Relaxed point defects in Na3MnO4 (Pmn21)

Each is one defect in a periodic cell, named by the atoms that it adds and removes. Nearby atoms may have rearranged, and its site needn't be the most stable one. Unless it was free, the lattice is the bulk crystal's, which may come from another functional.

One Mn vacancy (Mn7Na24O32, net moment 13 μB), relaxed in r2SCAN+U:
63
Lattice="7.0118 6.051 -5.4822 0 -12.1019 0 -14.0237 -12.1019 0" pbc="T T T"
Na -5.451 -16.288 -5.461
Mn -6.985 -7.253 -5.455
Mn -0.028 -1.088 -5.466
Na 3.457 -7.123 -5.448
Na 5.433 1.639 -5.366
Na -5.318 -10.376 -5.24
O -6.785 -12.171 -4.652
O -0.052 -7.406 -3.937
O -6.993 -7.007 -3.785
O -0.003 -1.33 -3.797
Na 0.031 -5.116 -3.454
Na -8.807 -14.008 -3.366
O -3.45 -12.598 -3.382
O 2.162 -4.172 -3.42
O -2.112 -10.166 -3.266
O 2.142 -10.108 -3.309
O -3.452 -6.534 -3.289
O -2.086 -4.134 -3.338
O -9.056 -16.375 -3.201
O -4.912 -16.24 -3.218
Na -5.295 -13.905 -3.221
O 3.4 -0.49 -3.188
Na 0.021 -11.244 -3.06
O -9.077 -10.271 -3.128
O 3.425 -6.628 -3.139
O -4.904 -10.231 -2.982
Na -8.797 -8.004 -2.909
Na -5.169 -7.971 -2.913
Mn -3.472 -4.928 -2.755
Mn -3.434 -11.055 -2.686
Mn -10.564 -10.978 -2.681
Mn 3.495 -4.973 -2.734
Na -6.975 -17.243 -2.573
Na -7 -11.173 -2.628
Na 1.664 -7.984 -2.56
Na -1.829 -1.964 -2.647
Na 1.791 -2.045 -2.646
Na -1.787 -7.991 -2.506
O -3.411 -4.896 -1.06
O -10.627 -16.946 -1.05
O -3.349 -11.231 -1.015
O -10.638 -10.93 -0.995
O -8.387 -13.866 -0.884
O -5.634 -13.881 -0.815
O 0.042 -11.801 -0.753
O -5.675 -7.87 -0.665
O -8.439 -7.831 -0.641
O -7.003 -17.55 -0.26
O -12.587 -14.19 -0.341
O -7.004 -11.496 -0.347
Na -5.126 -10.073 -0.268
O 0.299 -6.979 -0.318
O -1.375 -2.098 -0.35
O -12.633 -20.015 -0.168
Na -10.464 -19.005 -0.157
Na -8.79 -10.03 -0.151
O -1.915 -8.182 -0.225
Na -8.775 -16.055 -0.1
Na -5.244 -16.058 -0.127
Mn -7.026 -13.199 -0.133
Na -10.472 -13.021 -0.136
Na -1.612 -10.378 0
Na -3.735 -6.866 -0.021
